Relaxed surfaces of Zn7C6N12OHF (Imm2)

Miller indices refer to the conventional cell with roughly a = 23.1 Å, b = 3.3 Å, c = 9.3 Å. A slab's termination, or an adsorbate's site, needn't be the most stable one. Unless it was free, the lattice is the bulk crystal's, which may come from another functional.

A (100) slab (6 C, 1 F, 1 H, 12 N, 1 O and 7 Zn atoms), relaxed in r2SCAN+rVV10 with the first 12 atoms held:
28
Lattice="3.3263 0 0 0 9.3015 0 0 0 23.8627" pbc="T T F"
N 0 1.136 10.232
C 0 9.214 10.246
Zn 1.663 6.899 10.27
N 0 7.993 10.281
Zn 0 2.231 11.907
N 1.663 3.332 11.899
C 1.663 4.556 11.914
N 1.663 5.779 11.926
N 0 1.128 13.56
Zn 1.663 6.882 13.58
N 0 7.982 13.588
C 0 9.206 13.572
O 0 7.843 6.74
H 0 8.852 6.792
F 0 0.984 7.144
Zn 1.663 7.181 7.251
Zn 0 2.224 8.536
N 1.663 3.347 8.502
C 1.663 4.565 8.546
N 1.663 5.792 8.602
N 1.663 5.746 15.232
Zn 0 2.182 15.296
N 1.663 3.302 15.266
C 1.663 4.519 15.254
Zn 1.663 7.05 16.656
N 0 0.98 16.788
C 0 9.107 16.943
N 0 7.848 17.125

A (100) slab (6 C, 1 F, 1 H, 12 N, 1 O and 7 Zn atoms), relaxed in r2SCAN+rVV10:
28
Lattice="3.3263 0 0 0 9.3015 0 0 0 23.8521" pbc="T T F"
N 0 7.851 6.742
C 0 9.111 6.922
N 0 0.984 7.075
Zn 1.663 7.061 7.224
Zn 0 2.225 8.538
N 1.663 3.338 8.564
C 1.663 4.551 8.629
N 1.663 5.778 8.68
Zn 1.663 7.003 10.237
N 0 8.054 10.229
N 0 1.2 10.284
C 0 9.289 10.265
Zn 0 2.365 11.926
O 1.663 3.308 11.926
H 1.663 4.275 11.926
F 1.663 6.014 11.926
N 0 1.2 13.569
Zn 1.663 7.003 13.615
N 0 8.054 13.623
C 0 9.289 13.587
C 1.663 4.551 15.223
N 1.663 5.778 15.172
Zn 0 2.225 15.314
N 1.663 3.338 15.288
Zn 1.663 7.061 16.628
N 0 0.984 16.777
C 0 9.111 16.93
N 0 7.851 17.11

A (010) slab (42 C, 7 F, 7 H, 84 N, 7 O and 49 Zn atoms), relaxed in r2SCAN+rVV10:
196
Lattice="9.3015 0 0 0 23.0925 0 0 0 23.9188" pbc="T T F"
F 2.875 23.068 6.024
N 1.352 3.151 6.643
N 1.356 9.895 6.708
N 1.185 13.246 6.745
N 1.135 20.011 6.655
N 1.367 6.521 6.758
N 1.121 16.63 6.754
C 0.103 3.164 6.865
C 0.109 6.534 6.936
C 0.095 9.89 6.869
C 9.227 13.206 6.903
C 9.165 16.594 6.93
C 9.191 20.006 6.895
N 8.232 3.164 7.047
N 8.218 9.895 7.004
N 8.048 13.167 7.033
Zn 2.086 1.418 7.063
N 8.235 6.547 7.09
N 7.989 16.553 7.081
N 8.02 20.005 7.093
Zn 1.944 21.706 7.071
Zn 2.133 4.807 7.162
Zn 2.131 8.216 7.191
Zn 2.062 11.604 7.214
Zn 1.914 14.95 7.205
Zn 1.89 18.337 7.163
O 0.748 0.079 7.644
C 4.613 1.631 8.545
N 5.842 1.625 8.485
Zn 6.994 3.265 8.488
Zn 6.978 6.564 8.53
Zn 7.046 9.822 8.502
Zn 6.855 13.199 8.523
Zn 6.74 16.456 8.528
N 5.618 18.116 8.539
Zn 6.77 19.745 8.51
H 0.687 0.082 8.606
N 3.398 1.644 8.605
N 3.416 4.917 8.628
C 4.642 4.91 8.592
N 5.86 4.907 8.558
N 5.868 8.23 8.55
N 3.427 8.3 8.634
C 4.651 8.264 8.591
F 5.925 11.443 8.589
H 4.197 11.511 8.625
C 4.438 14.836 8.593
N 5.655 14.763 8.55
N 3.222 14.955 8.638
N 3.177 18.238 8.626
C 4.4 18.172 8.582
N 5.655 21.421 8.559
N 3.212 21.479 8.642
C 4.428 21.459 8.601
O 3.265 11.787 8.653
Zn 6.692 23.024 8.849
N 1.155 3.335 10.214
N 1.163 6.653 10.217
N 1.161 9.946 10.199
C 9.24 9.914 10.242
N 1.002 13.227 10.212
N 0.921 16.533 10.214
N 0.924 19.868 10.222
H 8.781 0.103 10.313
Zn 2.368 1.792 10.269
N 8.012 3.19 10.269
C 9.23 3.264 10.251
Zn 2.269 5.006 10.275
N 8.018 6.558 10.288
C 9.237 6.61 10.263
Zn 2.281 8.314 10.284
N 8.017 9.884 10.265
Zn 2.244 11.646 10.293
N 7.857 13.145 10.273
C 9.08 13.186 10.252
Zn 2.075 14.899 10.285
N 7.776 16.44 10.286
C 8.994 16.491 10.26
Zn 2.027 18.183 10.273
N 7.785 19.704 10.281
C 8.998 19.806 10.262
Zn 2.138 21.397 10.285
O 7.884 22.831 10.291
F 1.267 0.124 10.372
C 4.624 1.615 11.939
N 5.842 1.552 11.94
N 3.4 1.689 11.938
Zn 6.936 3.231 11.938
C 4.583 4.918 11.938
N 5.804 4.876 11.938
N 3.358 4.972 11.937
Zn 6.914 6.542 11.937
N 5.808 8.209 11.937
N 3.365 8.309 11.937
C 4.588 8.26 11.937
Zn 6.986 9.796 11.936
F 5.882 11.427 11.938
H 4.155 11.531 11.939
O 3.199 11.697 11.938
Zn 6.81 13.172 11.939
N 5.594 14.717 11.939
C 4.375 14.79 11.939
N 3.157 14.905 11.939
Zn 6.681 16.402 11.939
N 5.547 18.048 11.939
C 4.327 18.109 11.94
N 3.104 18.183 11.94
Zn 6.704 19.668 11.94
C 4.425 21.419 11.94
N 5.644 21.375 11.94
N 3.201 21.456 11.939
Zn 6.886 22.928 11.941
F 1.267 0.127 13.505
H 8.781 0.108 13.567
Zn 2.367 1.794 13.606
N 8.012 3.192 13.608
C 9.23 3.265 13.626
Zn 2.268 5.008 13.599
N 8.018 6.559 13.587
C 9.236 6.611 13.612
Zn 2.28 8.315 13.59
N 8.016 9.886 13.607
C 9.239 9.916 13.631
Zn 2.244 11.648 13.584
N 7.856 13.147 13.606
C 9.079 13.188 13.627
Zn 2.074 14.901 13.592
N 7.775 16.441 13.593
C 8.994 16.493 13.619
Zn 2.026 18.185 13.606
N 7.784 19.706 13.599
C 8.997 19.807 13.618
Zn 2.137 21.399 13.593
O 7.886 22.833 13.59
N 1.154 3.337 13.661
N 1.163 6.655 13.657
N 1.161 9.947 13.675
N 1.001 13.228 13.665
N 0.92 16.535 13.665
N 0.923 19.87 13.657
Zn 6.692 23.028 15.031
N 3.415 4.921 15.247
N 3.426 8.303 15.24
O 3.264 11.79 15.224
N 3.22 14.958 15.239
N 3.211 21.483 15.237
H 0.682 0.086 15.271
N 3.397 1.647 15.271
C 4.612 1.634 15.332
C 4.641 4.913 15.284
N 5.859 4.91 15.317
Zn 6.977 6.567 15.345
N 5.867 8.233 15.323
C 4.65 8.268 15.283
F 5.924 11.446 15.286
H 4.196 11.514 15.252
C 4.437 14.839 15.285
N 5.654 14.766 15.328
N 5.617 18.119 15.339
N 3.176 18.242 15.253
C 4.399 18.176 15.297
N 5.654 21.425 15.321
C 4.427 21.463 15.278
N 5.841 1.628 15.393
Zn 6.993 3.268 15.388
Zn 7.044 9.824 15.37
Zn 6.854 13.201 15.356
Zn 6.739 16.459 15.35
Zn 6.768 19.749 15.369
O 0.744 0.084 16.233
Zn 2.131 4.813 16.713
Zn 2.13 8.223 16.684
Zn 2.06 11.612 16.662
Zn 1.913 14.957 16.672
Zn 1.889 18.343 16.715
Zn 2.083 1.424 16.811
N 8.23 3.169 16.83
N 8.234 6.552 16.785
N 8.046 13.172 16.846
N 7.988 16.558 16.797
N 8.018 20.009 16.787
Zn 1.941 21.712 16.807
C 0.107 6.539 16.938
N 8.217 9.9 16.868
C 9.163 16.599 16.949
C 0.101 3.17 17.011
C 0.094 9.895 17.004
C 9.225 13.212 16.976
C 9.189 20.011 16.984
N 1.366 6.527 17.116
N 1.183 13.253 17.131
N 1.12 16.636 17.125
N 1.35 3.157 17.232
N 1.354 9.901 17.167
N 1.133 20.017 17.224
F 2.872 23.075 17.853

A (712) slab (30 C, 5 F, 5 H, 60 N, 5 O and 35 Zn atoms), relaxed in r2SCAN+rVV10 with the first 42 atoms held:
140
Lattice="11.4357 0 0 1.0547 14.9327 0 0 0 23.5205" pbc="T T F"
N 0.924 2.103 10.172
N 7.603 4.274 10.196
N 2.853 6.395 10.187
N 9.545 8.56 10.219
N 4.812 10.659 10.208
N 6.747 14.92 10.203
F 11.623 12.733 10.275
N 8.437 1.327 11.195
N 3.677 3.44 11.17
N 10.363 5.604 11.195
N 5.621 7.708 11.18
N 0.889 9.863 11.214
O 7.496 12.012 11.154
N 2.824 14.089 11.181
H 8.284 11.654 11.59
C 9.43 0.849 11.722
Zn 6.579 0.864 11.742
Zn 1.815 2.994 11.726
C 4.673 3 11.731
Zn 8.5 5.146 11.741
C 11.358 5.14 11.736
Zn 3.764 7.263 11.741
Zn 10.506 9.335 11.744
C 3.822 13.646 11.742
C 6.614 7.285 11.751
C 1.887 9.4 11.758
Zn 5.764 11.5 11.777
Zn 1.006 13.673 11.802
N 10.425 0.388 12.264
N 5.668 2.558 12.288
N 0.917 4.68 12.279
N 7.61 6.844 12.31
N 2.877 8.944 12.3
N 4.812 13.204 12.295
F 9.688 11.017 12.367
O 5.56 10.296 13.246
N 1.742 1.724 13.262
N 8.428 3.888 13.287
N 3.686 5.993 13.272
N 10.389 8.147 13.306
N 0.889 12.373 13.273
N 7.556 14.544 13.287
N 4.803 13.085 6.831
N 5.699 2.134 6.855
N 0.915 4.361 6.894
N 7.59 6.499 6.878
N 2.834 8.642 6.903
N 9.502 10.728 6.879
O 10.423 0.738 7.037
H 11.184 0.155 7.088
C 5.794 12.735 7.43
C 6.691 1.876 7.491
C 1.929 4.063 7.457
C 8.608 6.227 7.451
C 3.855 8.37 7.471
C 10.52 10.499 7.464
Zn 4.057 2.229 7.718
Zn 10.688 4.358 7.747
Zn 5.942 6.523 7.754
Zn 1.178 8.671 7.765
Zn 7.868 10.858 7.774
Zn 3.239 12.846 7.791
Zn 8.972 0.109 7.901
N 3.018 3.791 8.004
N 9.698 5.971 8
N 4.947 8.116 8.014
N 11.617 10.27 8.017
N 6.833 12.412 8.021
N 7.739 1.623 8.101
F 2.153 14.327 8.228
O 9.445 13.602 8.998
N 3.685 0.804 9.065
N 5.593 5.123 9.093
N 0.839 7.28 9.118
N 7.547 9.433 9.115
N 2.801 11.507 9.108
N 10.345 3.075 9.196
H 10.193 13.226 9.487
C 4.687 0.388 9.643
Zn 8.465 2.583 9.606
Zn 3.712 4.7 9.594
Zn 10.388 6.852 9.606
Zn 5.677 8.982 9.618
Zn 0.945 11.056 9.616
Zn 7.665 13.238 9.644
Zn 1.856 0.472 9.694
C 11.344 2.567 9.671
C 6.594 4.693 9.651
C 1.842 6.829 9.655
C 8.541 8.997 9.674
C 3.808 11.073 9.667
H 6.358 9.939 13.667
C 2.724 1.252 13.814
Zn 11.337 1.27 13.824
Zn 6.58 3.432 13.848
C 9.41 3.404 13.823
Zn 1.854 5.518 13.837
C 4.669 5.559 13.845
Zn 8.575 7.621 13.84
C 11.378 7.668 13.843
C 1.86 11.878 13.832
C 8.522 14.016 13.808
Zn 3.863 9.757 13.858
Zn 10.537 11.918 13.922
Zn 5.723 14.055 13.851
N 3.711 0.793 14.374
N 10.403 2.938 14.369
N 5.663 5.124 14.416
N 0.934 7.202 14.381
F 7.779 9.356 14.35
N 2.826 11.398 14.406
N 9.496 13.52 14.366
O 3.629 8.558 15.333
N 11.14 0.13 15.418
N 6.391 2.315 15.459
N 1.642 4.437 15.468
N 10.336 10.742 15.476
N 5.531 12.927 15.456
N 8.303 6.715 15.552
Zn 4.541 1.99 15.694
Zn 11.223 4.147 15.687
Zn 6.461 6.305 15.739
Zn 1.836 8.34 15.716
Zn 3.672 12.638 15.68
Zn 10.344 14.762 15.654
Zn 8.502 10.513 15.753
H 4.319 8.153 15.913
C 7.289 1.63 15.985
C 2.539 3.769 16.021
C 9.199 5.986 16.035
C 11.251 10.101 16.039
C 6.372 12.174 15.976
C 1.667 14.419 15.979
N 8.153 1.012 16.541
N 10.064 5.335 16.545
N 3.404 3.17 16.594
N 0.696 9.528 16.61
N 7.165 11.482 16.553
N 2.543 13.841 16.559
F 5.325 7.306 16.745

A (110) slab (24 C, 4 F, 4 H, 48 N, 4 O and 28 Zn atoms), relaxed in r2SCAN+rVV10 with the first 40 atoms held:
112
Lattice="9.3015 0 0 -4.6508 11.6654 0 0 0 26.8858" pbc="T T F"
N -1.286 9.347 11.212
C -0.058 9.334 11.21
N 1.159 9.325 11.209
Zn 2.328 10.954 11.443
N 3.364 0.896 11.675
C 4.592 0.909 11.677
N 5.809 0.918 11.678
Zn 6.899 2.555 11.914
N 3.332 4.167 12.146
C 4.556 4.183 12.148
N 5.779 4.194 12.15
Zn 6.882 5.831 12.386
N 3.343 7.44 12.618
C 4.563 7.475 12.623
N 5.787 7.488 12.624
Zn -2.332 9.039 12.848
F -3.338 10.717 13.09
O 3.268 10.717 13.09
H 4.237 10.717 13.09
Zn 2.319 0.73 13.331
C -0.087 2.294 13.557
N 1.136 2.28 13.555
N 7.993 2.328 13.561
Zn 2.231 3.938 13.793
N -1.319 5.602 14.033
C -0.095 5.586 14.031
N 1.128 5.574 14.029
Zn 2.248 7.214 14.265
N -1.286 8.873 14.504
C -0.058 8.86 14.502
N 1.159 8.851 14.501
Zn 2.328 10.48 14.736
N 3.364 0.421 14.967
C 4.592 0.434 14.969
N 5.809 0.443 14.97
Zn 6.899 2.08 15.206
N 3.332 3.693 15.438
C 4.556 3.708 15.441
N 5.779 3.72 15.442
Zn 6.882 5.357 15.678
N 0.894 3.271 7.015
C -0.037 2.558 7.292
N 1.478 6.553 7.324
Zn 2.002 4.666 7.517
C 0.22 6.53 7.491
N 8.264 1.87 7.559
N -0.957 6.455 7.635
N 1.741 10.051 7.632
Zn 2.295 8.222 7.835
C 0.506 9.983 7.921
Zn 7.244 0.152 8.156
N -0.654 9.888 8.171
N 3.277 1.35 8.394
C 4.481 1.361 8.458
N 5.715 1.389 8.499
Zn 6.91 2.925 8.617
N 5.885 4.661 8.738
C 4.661 4.628 8.799
N 3.438 4.594 8.866
Zn -2.289 6.287 8.988
N 5.973 8 9.202
C 4.755 7.992 9.307
Zn -2.094 9.55 9.343
N 3.532 7.96 9.379
F -3.262 11.062 9.851
H 4.319 11.171 9.922
O 3.37 11.369 9.917
Zn 2.241 1.173 9.958
C -0.088 2.841 10.369
N 1.136 2.757 10.366
N 8.002 2.959 10.373
Zn 2.264 4.385 10.463
N 1.171 6.059 10.689
N -1.277 6.104 10.808
C -0.057 6.077 10.76
Zn 2.285 7.708 10.898
N 3.383 6.983 15.936
C 4.595 7.007 16.024
Zn -2.221 8.493 16.124
N 5.822 6.996 16.162
H 4.206 10.198 16.386
O 3.245 10.269 16.396
Zn 2.34 0.354 16.557
F -3.305 10.143 16.767
C -0.147 1.744 16.931
N 7.934 1.717 16.912
N 1.074 1.79 16.936
Zn 2.25 3.451 17.103
N -1.267 4.994 17.336
C -0.043 5.061 17.384
N 1.175 5.109 17.419
Zn 2.391 6.673 17.66
N -1.064 8.271 17.771
C 0.159 8.325 17.907
N 1.365 8.358 18.051
Zn 2.407 10.057 18.085
Zn 6.589 1.345 18.223
C -0.349 11.425 18.41
N 0.882 11.405 18.421
N -1.57 11.478 18.353
N 3.413 3.1 18.61
Zn 6.729 4.588 18.687
C 4.586 3.031 18.775
Zn -3.342 10.705 18.822
N 5.838 2.94 18.971
N 3.624 6.521 19.138
Zn -2.277 7.698 19.115
O 4.032 10.757 19.117
C 4.784 6.355 19.315
N 6.025 6.173 19.532
F -2.907 9.257 20.026
H 3.932 10.563 20.058
